Relaxed surfaces of Zr4GaC3 (P63/mmc)

Miller indices refer to the conventional cell with roughly a = 3.3 Å, c = 25.0 Å. A slab's termination, or an adsorbate's site, needn't be the most stable one. Unless it was free, the lattice is the bulk crystal's, which may come from another functional.

A (10-10) slab (18 C, 6 Ga and 24 Zr atoms), relaxed in r2SCAN:
48
Lattice="3.348 0 0 0 24.8353 0 0 0 28.5307" pbc="T T F"
Ga 0 18.627 8.137
Zr 1.674 16.352 8.651
Zr 1.674 20.901 8.651
C 0 15.225 9.55
C 0 22.028 9.55
Ga 1.674 18.627 10.381
Zr 1.674 13.857 10.62
Zr 1.674 23.396 10.62
C 0 12.493 11.411
C 0 24.76 11.411
Zr 0 16.478 11.501
Zr 0 20.775 11.501
Zr 1.674 1.222 12.375
Zr 1.674 11.195 12.375
C 1.674 15.244 12.441
C 1.674 22.009 12.441
C 0 2.722 13.229
C 0 9.696 13.229
Zr 0 13.793 13.376
Zr 0 23.46 13.376
Ga 0 18.627 13.522
Zr 1.674 3.936 14.087
Zr 1.674 8.482 14.087
C 1.674 0 14.265
C 1.674 12.418 14.265
Zr 1.674 16.354 14.444
Zr 1.674 20.899 14.444
Ga 0 6.209 15.008
Zr 0 1.375 15.155
Zr 0 11.043 15.155
C 0 15.14 15.302
C 0 22.113 15.302
C 1.674 2.826 16.09
C 1.674 9.591 16.09
Zr 1.674 13.64 16.156
Zr 1.674 23.613 16.156
Zr 0 4.061 17.03
Zr 0 8.357 17.03
C 0 0.075 17.119
C 0 12.342 17.119
Zr 1.674 1.439 17.911
Zr 1.674 10.978 17.911
Ga 1.674 6.209 18.15
C 0 2.807 18.981
C 0 9.61 18.981
Zr 1.674 3.935 19.88
Zr 1.674 8.483 19.88
Ga 0 6.209 20.394

A (10-10) slab with O added as an adsorbate (36 C, 12 Ga, 1 O and 48 Zr atoms), relaxed in r2SCAN with the first 54 atoms held:
97
Lattice="6.696 0 0 0 24.8353 0 0 0 28.5307" pbc="T T F"
Ga 0 18.627 6.887
Ga 3.348 18.627 6.887
Zr 1.674 16.352 7.401
Zr 5.022 16.352 7.401
Zr 1.674 20.901 7.401
Zr 5.022 20.901 7.401
C 0 15.225 8.3
C 3.348 15.225 8.3
C 0 22.028 8.3
C 3.348 22.028 8.3
Ga 1.674 18.627 9.131
Ga 5.022 18.627 9.131
Zr 1.674 13.857 9.37
Zr 5.022 13.857 9.37
Zr 1.674 23.396 9.37
Zr 5.022 23.396 9.37
C 0 12.493 10.161
C 3.348 12.493 10.161
C 0 24.76 10.161
C 3.348 24.76 10.161
Zr 0 16.478 10.251
Zr 3.348 16.478 10.251
Zr 0 20.775 10.251
Zr 3.348 20.775 10.251
Zr 1.674 1.222 11.125
Zr 5.022 1.222 11.125
Zr 1.674 11.195 11.125
Zr 5.022 11.195 11.125
C 1.674 15.244 11.191
C 5.022 15.244 11.191
C 1.674 22.009 11.191
C 5.022 22.009 11.191
C 0 2.722 11.979
C 3.348 2.722 11.979
C 0 9.696 11.979
C 3.348 9.696 11.979
Zr 0 13.793 12.126
Zr 3.348 13.793 12.126
Zr 0 23.46 12.126
Zr 3.348 23.46 12.126
Ga 0 18.627 12.272
Ga 3.348 18.627 12.272
Zr 1.674 3.936 12.837
Zr 5.022 3.936 12.837
Zr 1.674 8.482 12.837
Zr 5.022 8.482 12.837
C 1.674 0 13.015
C 5.022 0 13.015
C 1.674 12.418 13.015
C 5.022 12.418 13.015
Zr 1.674 16.354 13.194
Zr 5.022 16.354 13.194
Zr 1.674 20.899 13.194
Zr 5.022 20.899 13.194
Ga 0 6.216 13.712
Ga 3.348 6.203 13.752
Zr 0 1.37 13.9
Zr 3.348 1.382 13.911
Zr 0 11.045 13.905
Zr 3.348 11.035 13.91
C 0 15.139 14.049
C 0 22.114 14.049
C 3.348 15.14 14.051
C 3.348 22.113 14.053
C 1.688 2.835 14.848
C 5.008 2.835 14.848
C 1.683 9.586 14.843
C 5.013 9.586 14.843
Zr 1.674 13.639 14.906
Zr 5.022 13.639 14.906
Zr 1.675 23.615 14.907
Zr 5.021 23.615 14.907
Zr 0 4.056 15.739
C 3.348 0.077 15.848
Zr 3.348 4.08 15.827
Zr 3.348 8.322 15.799
Zr 0 8.369 15.762
C 0 0.074 15.865
C 0 12.343 15.87
C 3.348 12.339 15.858
Zr 1.68 1.447 16.673
Zr 5.016 1.447 16.673
Zr 1.678 10.976 16.662
Zr 5.018 10.976 16.662
Ga 1.511 6.202 16.95
Ga 5.185 6.202 16.95
C 0 2.816 17.622
C 0 9.598 17.722
C 3.348 2.767 17.762
C 3.348 9.649 17.758
Zr 1.686 8.501 18.618
Zr 5.01 8.501 18.618
Zr 1.599 3.932 18.669
Zr 5.097 3.932 18.669
Ga 3.348 6.214 18.949
Ga 0 6.406 19.562
O 0 4.522 19.953

A (10-10) slab (36 C, 12 Ga and 48 Zr atoms), relaxed in r2SCAN with the first 54 atoms held:
96
Lattice="6.696 0 0 0 24.8353 0 0 0 28.5307" pbc="T T F"
Ga 0 18.627 6.887
Ga 3.348 18.627 6.887
Zr 1.674 16.352 7.401
Zr 5.022 16.352 7.401
Zr 1.674 20.901 7.401
Zr 5.022 20.901 7.401
C 0 15.225 8.3
C 3.348 15.225 8.3
C 0 22.028 8.3
C 3.348 22.028 8.3
Ga 1.674 18.627 9.131
Ga 5.022 18.627 9.131
Zr 1.674 13.857 9.37
Zr 5.022 13.857 9.37
Zr 1.674 23.396 9.37
Zr 5.022 23.396 9.37
C 0 12.493 10.161
C 3.348 12.493 10.161
C 0 24.76 10.161
C 3.348 24.76 10.161
Zr 0 16.478 10.251
Zr 3.348 16.478 10.251
Zr 0 20.775 10.251
Zr 3.348 20.775 10.251
Zr 1.674 1.222 11.125
Zr 5.022 1.222 11.125
Zr 1.674 11.195 11.125
Zr 5.022 11.195 11.125
C 1.674 15.244 11.191
C 5.022 15.244 11.191
C 1.674 22.009 11.191
C 5.022 22.009 11.191
C 0 2.722 11.979
C 3.348 2.722 11.979
C 0 9.696 11.979
C 3.348 9.696 11.979
Zr 0 13.793 12.126
Zr 3.348 13.793 12.126
Zr 0 23.46 12.126
Zr 3.348 23.46 12.126
Ga 0 18.627 12.272
Ga 3.348 18.627 12.272
Zr 1.674 3.936 12.837
Zr 5.022 3.936 12.837
Zr 1.674 8.482 12.837
Zr 5.022 8.482 12.837
C 1.674 0 13.015
C 5.022 0 13.015
C 1.674 12.418 13.015
C 5.022 12.418 13.015
Zr 1.674 16.354 13.194
Zr 5.022 16.354 13.194
Zr 1.674 20.899 13.194
Zr 5.022 20.899 13.194
Ga 0 6.209 13.74
Ga 3.348 6.209 13.75
Zr 0 1.375 13.905
Zr 3.348 1.375 13.905
Zr 0 11.043 13.905
Zr 3.348 11.043 13.905
C 0 15.139 14.053
C 3.348 15.14 14.053
C 0 22.114 14.052
C 3.348 22.114 14.053
C 1.674 2.828 14.841
C 5.022 2.828 14.841
C 1.674 9.59 14.841
C 5.022 9.59 14.841
Zr 1.674 13.64 14.906
Zr 5.022 13.64 14.906
Zr 1.674 23.613 14.906
Zr 5.022 23.613 14.906
Zr 0 4.064 15.777
Zr 3.348 4.062 15.776
Zr 0 8.354 15.778
Zr 3.348 8.357 15.776
C 0 0.077 15.869
C 3.348 0.076 15.868
C 0 12.341 15.869
C 3.348 12.341 15.869
Zr 1.674 1.44 16.662
Zr 5.022 1.44 16.662
Zr 1.674 10.978 16.662
Zr 5.022 10.978 16.662
Ga 1.679 6.21 16.923
Ga 5.017 6.21 16.923
C 0 2.81 17.728
C 3.348 2.808 17.73
C 0 9.61 17.728
C 3.348 9.61 17.729
Zr 1.674 3.933 18.631
Zr 5.022 3.933 18.631
Zr 1.674 8.487 18.632
Zr 5.022 8.487 18.632
Ga 0 6.212 19.18
Ga 3.348 6.21 19.177
